Relaxed structures from a DFT study of interstitial S at the basal ⟨a⟩ edge dislocation in Co (P63/mmc)

They can include metastable forms and reference structures, such as a clean host or a free molecule. Learned potentials proposed many of the starting structures, and made any amorphous part.

The defect in the perfect supercell (Co256S, net moment 420.3 μB), relaxed in RPBE with the first 12 atoms held:
257
Lattice="20.1267 0 0 10.0633 16.312 0 0 0 8.7151" pbc="T T T"
Co 11.321 6.117 0.726
Co 10.063 4.078 1.453
Co 20.127 12.234 1.453
Co 10.063 6.117 2.905
Co 20.126 14.273 2.905
Co 21.385 12.234 3.631
Co 11.321 6.117 5.084
Co 10.063 4.078 5.81
Co 20.127 12.234 5.81
Co 10.063 6.117 7.263
Co 20.126 14.273 7.263
Co 21.385 12.234 7.989
S 20.566 0.854 0.245
Co 6.31 2.04 0.722
Co 8.812 2.038 0.723
Co 11.317 2.04 0.726
Co 13.825 2.042 0.731
Co 16.336 2.049 0.736
Co 3.826 2.051 0.725
Co 6.303 6.123 0.728
Co 8.81 6.113 0.727
Co 13.837 6.112 0.728
Co 16.35 6.123 0.729
Co 18.858 6.161 0.726
Co 21.395 6.174 0.738
Co 23.936 6.18 0.71
Co 6.286 10.187 0.725
Co 8.802 10.172 0.732
Co 11.324 10.177 0.729
Co 13.838 10.178 0.73
Co 16.351 10.199 0.723
Co 18.866 10.207 0.727
Co 21.385 10.204 0.73
Co 23.901 10.206 0.728
Co 8.745 14.158 0.706
Co 11.292 14.215 0.711
Co 13.819 14.285 0.716
Co 16.35 14.276 0.714
Co 18.867 14.274 0.724
Co 21.377 14.274 0.726
Co 23.884 14.273 0.73
Co 26.384 14.26 0.732
Co 18.83 2.093 0.778
Co 21.578 2.486 0.843
Co 2.389 0.049 1.355
Co 5.004 0.005 1.413
Co 7.539 0 1.44
Co 12.579 12.228 1.446
Co 15.095 12.235 1.446
Co 17.608 12.239 1.449
Co 10.053 -0.001 1.451
Co 12.556 0.001 1.456
Co 15.048 0.002 1.461
Co 5.07 4.095 1.457
Co 7.562 4.077 1.454
Co 12.575 4.077 1.453
Co 15.088 4.081 1.455
Co 17.597 4.092 1.459
Co 20.093 4.196 1.486
Co 22.761 4.281 1.519
Co 7.549 8.148 1.455
Co 10.064 8.148 1.451
Co 12.58 8.144 1.451
Co 15.095 8.152 1.453
Co 17.604 8.17 1.458
Co 20.122 8.18 1.458
Co 22.65 8.185 1.46
Co 25.167 8.175 1.463
Co 10.057 12.194 1.458
Co 22.637 12.239 1.454
Co 25.147 12.232 1.458
Co 27.651 12.201 1.468
Co 27.558 16.309 1.468
Co 29.913 16.011 1.734
Co 2.548 2.047 2.937
Co 7.558 2.04 2.902
Co 10.065 2.039 2.903
Co 12.573 2.041 2.907
Co 15.084 2.041 2.913
Co 17.589 2.047 2.922
Co 20.122 2.035 2.932
Co 5.053 2.05 2.901
Co 5.034 6.128 2.906
Co 7.551 6.114 2.906
Co 12.581 6.109 2.906
Co 15.097 6.115 2.908
Co 17.615 6.124 2.91
Co 20.132 6.156 2.93
Co 22.644 6.182 2.948
Co 7.541 10.17 2.909
Co 10.064 10.172 2.916
Co 12.585 10.176 2.901
Co 15.1 10.191 2.901
Co 17.612 10.203 2.904
Co 20.125 10.209 2.909
Co 22.644 10.209 2.911
Co 25.159 10.204 2.909
Co 12.567 14.281 2.884
Co 15.098 14.269 2.882
Co 17.612 14.274 2.896
Co 22.635 14.275 2.907
Co 25.149 14.273 2.91
Co 27.674 14.264 2.908
Co 10.074 14.133 3.015
Co 3.769 0.003 3.54
Co 6.286 0.001 3.605
Co 8.8 -0.001 3.623
Co 11.307 0.002 3.632
Co 13.81 0.001 3.638
Co 6.303 4.085 3.637
Co 8.811 4.077 3.632
Co 11.32 4.077 3.632
Co 13.834 4.075 3.633
Co 16.35 4.081 3.637
Co 18.869 4.086 3.641
Co 21.396 4.097 3.629
Co 8.806 8.144 3.631
Co 11.325 8.142 3.627
Co 13.839 8.146 3.629
Co 6.291 8.15 3.637
Co 16.35 8.156 3.633
Co 18.86 8.173 3.635
Co 21.38 8.19 3.637
Co 23.911 8.181 3.639
Co 8.779 12.185 3.639
Co 11.346 12.195 3.633
Co 13.842 12.227 3.614
Co 16.352 12.234 3.626
Co 18.866 12.24 3.629
Co 23.895 12.242 3.635
Co 26.406 12.235 3.638
Co 11.31 16.306 3.63
Co 18.765 0.017 3.733
Co 3.801 4.099 3.655
Co 26.368 16.309 3.654
Co 13.858 14.259 5.043
Co 1.266 2.048 5.077
Co 6.303 2.042 5.079
Co 8.812 2.039 5.081
Co 11.32 2.04 5.084
Co 13.831 2.04 5.09
Co 16.345 2.039 5.1
Co 3.8 2.052 5.08
Co 18.859 2.058 5.098
Co 3.783 6.133 5.095
Co 6.294 6.117 5.085
Co 8.807 6.11 5.084
Co 13.839 6.11 5.085
Co 16.353 6.118 5.086
Co 18.865 6.132 5.09
Co 21.389 6.132 5.102
Co 6.286 10.191 5.084
Co 8.8 10.168 5.093
Co 11.323 10.158 5.087
Co 13.847 10.179 5.075
Co 16.357 10.196 5.079
Co 18.868 10.204 5.086
Co 21.386 10.211 5.091
Co 23.9 10.207 5.089
Co 28.9 14.244 5.103
Co 11.337 14.262 5.12
Co 16.363 14.27 5.068
Co 18.872 14.274 5.079
Co 21.38 14.275 5.083
Co 23.89 14.277 5.086
Co 26.401 14.268 5.088
Co 2.6 0.017 5.68
Co 30.139 16.309 5.742
Co 7.552 0 5.797
Co 10.056 0 5.808
Co 12.562 0.002 5.814
Co 15.066 0.001 5.822
Co 2.531 4.084 5.813
Co 5.045 4.087 5.823
Co 7.554 4.077 5.812
Co 12.576 4.077 5.81
Co 15.091 4.076 5.813
Co 17.606 4.087 5.82
Co 20.13 4.103 5.8
Co 7.546 8.144 5.811
Co 10.063 8.139 5.808
Co 12.583 8.142 5.808
Co 15.096 8.15 5.81
Co 17.608 8.163 5.812
Co 20.125 8.175 5.806
Co 22.642 8.175 5.806
Co 25.161 8.163 5.815
Co 7.538 12.212 5.817
Co 10.066 12.196 5.788
Co 12.585 12.187 5.785
Co 15.095 12.227 5.804
Co 17.611 12.237 5.806
Co 22.639 12.244 5.811
Co 25.153 12.236 5.814
Co 15.116 16.309 5.774
Co 27.626 16.306 5.855
Co 20.143 2.105 7.218
Co 12.684 14.128 7.226
Co 10.007 14.155 7.246
Co 15.124 14.265 7.247
Co 2.541 2.035 7.256
Co 5.046 2.043 7.257
Co 7.557 2.04 7.257
Co 10.065 2.04 7.26
Co 12.575 2.041 7.264
Co 15.089 2.039 7.272
Co 17.602 2.043 7.279
Co 5.043 6.123 7.262
Co 7.552 6.113 7.264
Co 12.58 6.111 7.264
Co 15.095 6.115 7.264
Co 17.608 6.127 7.267
Co 20.116 6.161 7.265
Co 22.663 6.156 7.263
Co 7.537 10.168 7.262
Co 10.064 10.169 7.263
Co 12.59 10.172 7.259
Co 15.103 10.181 7.255
Co 17.611 10.202 7.261
Co 20.125 10.206 7.265
Co 22.643 10.208 7.264
Co 25.158 10.202 7.263
Co 17.622 14.275 7.255
Co 22.634 14.277 7.265
Co 25.141 14.271 7.268
Co 27.638 14.25 7.267
Co 11.445 16.007 7.606
Co 21.397 4.197 7.949
Co 13.869 16.31 7.947
Co 6.297 0.002 7.97
Co 8.804 0 7.984
Co 11.309 0.002 7.99
Co 13.814 0.003 7.994
Co 3.779 4.093 8.002
Co 6.298 4.079 7.992
Co 8.809 4.076 7.989
Co 11.319 4.078 7.989
Co 13.834 4.077 7.99
Co 16.35 4.083 7.992
Co 18.865 4.104 7.992
Co 8.804 8.145 7.989
Co 11.323 8.146 7.987
Co 13.84 8.147 7.99
Co 6.287 8.151 7.993
Co 16.353 8.157 7.991
Co 18.866 8.178 7.99
Co 21.386 8.179 7.986
Co 23.903 8.187 7.986
Co 8.789 12.166 7.983
Co 11.326 12.19 7.979
Co 13.862 12.193 8.002
Co 16.36 12.231 7.984
Co 18.87 12.239 7.988
Co 23.895 12.239 7.99
Co 26.407 12.222 7.996
Co 28.889 16.239 7.987
Co 26.384 16.306 8.002

The defect in the perfect supercell (Co256S, net moment 420.3 μB), relaxed in RPBE with the first 12 atoms held:
257
Lattice="20.1267 0 0 10.0633 16.312 0 0 0 8.7151" pbc="T T T"
Co 11.321 6.117 0.726
Co 21.384 14.273 0.726
Co 22.643 12.234 1.453
Co 12.579 6.117 2.905
Co 11.321 4.078 3.631
Co 21.385 12.234 3.631
Co 11.321 6.117 5.084
Co 21.384 14.273 5.084
Co 22.643 12.234 5.81
Co 12.579 6.117 7.263
Co 11.321 4.078 7.989
Co 21.385 12.234 7.989
Co 3.836 2.043 0.614
Co 18.809 2.044 0.617
Co 6.327 2.043 0.705
Co 8.824 2.038 0.72
Co 11.322 2.038 0.723
Co 13.82 2.039 0.719
Co 16.318 2.042 0.707
Co 21.386 2.11 0.658
Co 3.797 6.147 0.707
Co 6.298 6.113 0.72
Co 8.809 6.111 0.726
Co 13.835 6.112 0.725
Co 16.346 6.114 0.72
Co 18.848 6.147 0.706
Co 21.385 6.182 0.698
Co 6.292 10.202 0.725
Co 8.799 10.177 0.731
Co 11.322 10.171 0.735
Co 13.845 10.178 0.731
Co 16.352 10.202 0.725
Co 18.868 10.207 0.722
Co 21.386 10.207 0.723
Co 23.904 10.206 0.722
Co 11.321 14.247 0.737
Co 13.853 14.259 0.733
Co 16.358 14.274 0.733
Co 18.872 14.276 0.728
Co 23.897 14.275 0.728
Co 26.412 14.274 0.732
Co 28.917 14.26 0.733
Co 5.053 0 1.449
Co 17.589 0.001 1.449
Co 15.089 4.078 1.45
Co 20.127 4.19 1.366
Co 22.64 4.192 1.365
Co 17.607 8.179 1.443
Co 20.122 8.18 1.44
Co 22.646 8.18 1.44
Co 25.161 8.178 1.444
Co 10.061 12.191 1.445
Co 12.579 12.191 1.445
Co 12.635 16.26 1.437
Co 30.133 16.259 1.443
Co 7.56 0 1.453
Co 15.081 0 1.453
Co 5.024 4.079 1.452
Co 7.551 4.077 1.45
Co 10.065 4.077 1.452
Co 12.575 4.078 1.452
Co 17.615 4.08 1.451
Co 7.544 8.15 1.452
Co 10.061 8.145 1.452
Co 12.58 8.145 1.452
Co 15.097 8.151 1.452
Co 7.545 12.231 1.462
Co 15.097 12.231 1.462
Co 17.612 12.238 1.452
Co 20.127 12.24 1.452
Co 25.157 12.238 1.453
Co 20.131 16.31 1.454
Co 22.637 16.31 1.454
S 1.264 1.195 2.672
Co 2.917 2.342 2.788
Co 19.732 2.335 2.79
Co 5.19 2.023 2.898
Co 7.612 2.038 2.899
Co 10.081 2.038 2.903
Co 12.564 2.038 2.904
Co 15.033 2.038 2.9
Co 17.456 2.025 2.899
Co 7.56 6.121 2.902
Co 10.068 6.114 2.905
Co 15.085 6.121 2.901
Co 5.058 6.156 2.883
Co 17.587 6.157 2.883
Co 20.118 6.157 2.892
Co 22.653 6.158 2.892
Co 7.543 10.185 2.903
Co 10.059 10.175 2.91
Co 12.585 10.175 2.91
Co 15.101 10.186 2.903
Co 17.612 10.203 2.903
Co 20.127 10.205 2.902
Co 22.645 10.203 2.903
Co 25.16 10.203 2.903
Co 10.018 14.155 2.898
Co 12.623 14.158 2.899
Co 15.105 14.273 2.919
Co 17.619 14.27 2.908
Co 20.13 14.272 2.906
Co 22.641 14.271 2.906
Co 25.152 14.27 2.908
Co 27.665 14.272 2.919
Co 3.795 0.004 3.638
Co 18.843 0.004 3.641
Co 6.325 4.094 3.628
Co 8.82 4.081 3.632
Co 13.821 4.081 3.632
Co 16.315 4.094 3.627
Co 21.384 4.133 3.571
Co 8.805 8.147 3.632
Co 11.32 8.149 3.632
Co 13.837 8.148 3.632
Co 6.295 8.166 3.633
Co 16.346 8.167 3.633
Co 18.861 8.177 3.627
Co 21.384 8.173 3.622
Co 23.907 8.176 3.627
Co 8.788 12.199 3.649
Co 11.32 12.181 3.646
Co 13.852 12.2 3.647
Co 16.358 12.233 3.634
Co 18.871 12.238 3.632
Co 23.898 12.237 3.632
Co 26.41 12.233 3.635
Co 16.374 16.3 3.634
Co 18.881 16.306 3.634
Co 21.384 16.308 3.634
Co 23.887 16.306 3.635
Co 26.392 16.301 3.635
Co 3.856 4.222 3.678
Co 18.786 4.218 3.676
Co 11.315 15.871 3.847
Co 1.258 1.994 4.912
Co 3.818 2.039 5.069
Co 6.328 2.04 5.081
Co 8.824 2.038 5.085
Co 11.322 2.038 5.084
Co 13.821 2.039 5.085
Co 16.316 2.041 5.082
Co 18.826 2.039 5.07
Co 6.293 6.124 5.078
Co 8.808 6.114 5.084
Co 13.836 6.115 5.084
Co 16.352 6.124 5.077
Co 21.386 6.124 5.069
Co 18.87 6.158 5.098
Co 23.901 6.159 5.099
Co 6.291 10.198 5.084
Co 8.8 10.164 5.088
Co 11.322 10.165 5.099
Co 13.845 10.165 5.087
Co 16.354 10.199 5.084
Co 18.87 10.205 5.084
Co 21.385 10.207 5.081
Co 23.902 10.203 5.084
Co 8.813 14.256 5.094
Co 13.831 14.256 5.095
Co 16.355 14.264 5.091
Co 18.871 14.273 5.087
Co 23.898 14.272 5.087
Co 26.415 14.264 5.092
Co 11.322 14.076 5.218
Co 2.511 4.071 5.76
Co 5.053 4.09 5.81
Co 7.558 4.081 5.811
Co 10.067 4.077 5.811
Co 12.573 4.079 5.812
Co 15.083 4.081 5.81
Co 17.587 4.09 5.809
Co 20.13 4.071 5.76
Co 7.545 8.147 5.814
Co 10.06 8.142 5.813
Co 12.581 8.143 5.812
Co 15.097 8.148 5.814
Co 17.604 8.173 5.807
Co 20.13 8.176 5.798
Co 22.637 8.176 5.798
Co 25.164 8.173 5.808
Co 10.03 12.171 5.832
Co 12.612 12.171 5.832
Co 15.105 12.227 5.816
Co 17.615 12.236 5.812
Co 20.128 12.241 5.81
Co 25.154 12.236 5.812
Co 27.663 12.227 5.818
Co 12.599 16.301 5.844
Co 15.106 16.304 5.802
Co 17.619 16.308 5.81
Co 20.129 16.31 5.813
Co 22.638 16.31 5.813
Co 25.148 16.308 5.811
Co 27.66 16.304 5.804
Co 30.167 16.303 5.845
Co 2.509 2.043 7.192
Co 5.058 2.037 7.226
Co 17.586 2.037 7.226
Co 20.136 2.043 7.192
Co 20.125 6.131 7.247
Co 22.645 6.131 7.247
Co 7.567 2.039 7.257
Co 10.072 2.039 7.261
Co 12.573 2.039 7.261
Co 15.078 2.039 7.258
Co 5.042 6.13 7.257
Co 7.551 6.113 7.262
Co 10.064 6.109 7.263
Co 15.094 6.114 7.261
Co 17.602 6.131 7.256
Co 7.548 10.189 7.264
Co 10.064 10.168 7.28
Co 12.581 10.168 7.28
Co 15.097 10.189 7.263
Co 17.61 10.203 7.263
Co 20.125 10.209 7.26
Co 22.646 10.208 7.261
Co 25.162 10.203 7.263
Co 10.054 14.252 7.299
Co 12.59 14.251 7.3
Co 15.099 14.267 7.266
Co 17.614 14.275 7.267
Co 20.129 14.274 7.264
Co 22.642 14.274 7.263
Co 25.157 14.274 7.267
Co 27.671 14.267 7.267
Co 3.778 4.09 7.943
Co 18.862 4.09 7.944
Co 21.384 4.097 7.927
Co 8.81 0 7.989
Co 11.32 -0.002 7.991
Co 13.83 -0.001 7.989
Co 16.343 -0.001 7.986
Co 6.293 4.078 7.989
Co 8.809 4.075 7.989
Co 13.832 4.077 7.988
Co 16.347 4.078 7.989
Co 8.802 8.144 7.99
Co 11.32 8.139 7.989
Co 13.84 8.145 7.99
Co 6.288 8.159 7.989
Co 16.353 8.159 7.989
Co 18.87 8.171 7.974
Co 21.383 8.182 7.967
Co 23.898 8.17 7.974
Co 8.796 12.216 7.998
Co 11.32 12.213 7.989
Co 13.845 12.216 7.998
Co 16.355 12.236 7.992
Co 18.87 12.241 7.989
Co 23.899 12.241 7.989
Co 26.413 12.235 7.993
Co 11.32 16.308 7.99
Co 13.849 16.304 7.985
Co 16.36 16.31 7.985
Co 28.919 16.305 7.987
